Relaxed crystal structures

Rb3BAs2 (C2/c), relaxed in PBE:
{"group": "C2/c", "cell": {"a": 9.96, "b": 9.572, "c": 9.65, "beta": 110.6}, "sites": [["Rb", "4e", 0, 0.1487, 0.25], ["Rb", "8f", 0.2026, 0.4465, -0.0198], ["B", "4e", 0, 0.7839, 0.25], ["As", "8f", 0.1277, 0.2204, 0.6448]]}

RbLiTe (P4/nmm), relaxed in PBE:
{"group": "P4/nmm", "origin": 2, "cell": {"a": 4.972, "c": 8.007}, "sites": [["Li", "2a", 0.75, 0.25, 0], ["Te", "2c", 0.25, 0.25, 0.186], ["Rb", "2c", 0.25, 0.25, 0.6654]]}

RbMgAs (P4/nmm), relaxed in PBE:
{"group": "P4/nmm", "origin": 2, "cell": {"a": 4.634, "c": 8.253}, "sites": [["Mg", "2a", 0.75, 0.25, 0], ["As", "2c", 0.25, 0.25, 0.1798], ["Rb", "2c", 0.25, 0.25, 0.6475]]}

Rb2HfAs2 (Ibam), relaxed in PBE:
{"group": "Ibam", "cell": {"a": 7.775, "b": 14.033, "c": 6.84}, "sites": [["Rb", "8j", 0.1432, 0.3473, 0], ["Hf", "4a", 0, 0, 0.25], ["As", "8j", 0.1844, 0.0975, 0]]}

Rb2CuAs (Cmcm), relaxed in PBE:
{"group": "Cmcm", "cell": {"a": 10.683, "b": 7.723, "c": 6.274}, "sites": [["Rb", "8g", 0.3322, 0.3472, 0.25], ["Cu", "4b", 0, 0.5, 0], ["As", "4c", 0, 0.2727, 0.25]]}
